Computed properties of Mo2OsTe4 (P-1)

Mo2OsTe4 was derived from Mo2RuTe4 (P-1; itself a constructed crystal) by replacing Ru by Os.

How was it computed?
Structure relaxed by HSE06 in our DFT code. Also run on that structure: r2SCAN+rVV10 (our DFT code). Relaxed separately: r2SCAN (our DFT code) and the machine-learned potential PET-OMat-S.

Computing times, on virtual CPUs of a shared AMD EPYC server
Method | k-points | One run
HSE06 (our DFT code) | 4×4×4 | 76 s on 6 CPUs
r2SCAN (our DFT code) | 4×4×4 | 79 s on 2 CPUs
r2SCAN+rVV10 (our DFT code) | 4×4×4 | 43 s on 2 CPUs
B1WC (VASP) | 2×2×2 | not given
PET-OMat-S | n/a | under 1 s on 1 CPU
One run is the wall time to compute the 14-atom cell from scratch, at fixed geometry with those k-points, plus any analysis of its bands, orbitals and charges, which differs between methods.

Spin-orbit coupling is left out of the properties listed below, though the crystal holds Os and Te.

Where are the atoms?
{"space_group": "P-1 (No. 2)", "abc_angstrom": [7.083, 7.084, 7.188], "angles": [93.48, 94.16, 94.21], "sites": [["Mo", "2i", 0.0832, 0.75, 0.4504], ["Mo", "2i", 0.2509, 0.4629, 0.5887], ["Os", "2i", 0.0501, 0.4088, 0.2501], ["Te", "2i", 0.117, 0.2916, 0.8891], ["Te", "2i", 0.2345, 0.1242, 0.3831], ["Te", "2i", 0.7201, 0.2018, 0.2112], ["Te", "2i", 0.3779, 0.6225, 0.2711]]}

What does the calculation predict?
Property | Method and value
Band gap (eV) | HSE06 gives 0.78, r2SCAN gives 0.50, r2SCAN+rVV10 gives 0.50
Formation energy (eV/atom) | HSE06 gives −0.337, r2SCAN gives −0.301, PET-OMat-S gives −0.237
Volume per atom (Å³) | HSE06 gives 25.57, r2SCAN gives 26.05, PET-OMat-S gives 25.98
Bulk modulus (GPa) | PET-OMat-S gives 38
Harmonic-mean electron mass (m_e) | r2SCAN gives 0.752
Harmonic-mean hole mass (m_e) | r2SCAN gives 0.56

In HSE06 the gap is indirect. PBEsol in our DFT code disagrees on the band gap, giving 0.22 eV.

What is known of its stability?
At 0 K, PBEsol in our DFT code finds no imaginary vibration at the zone centre.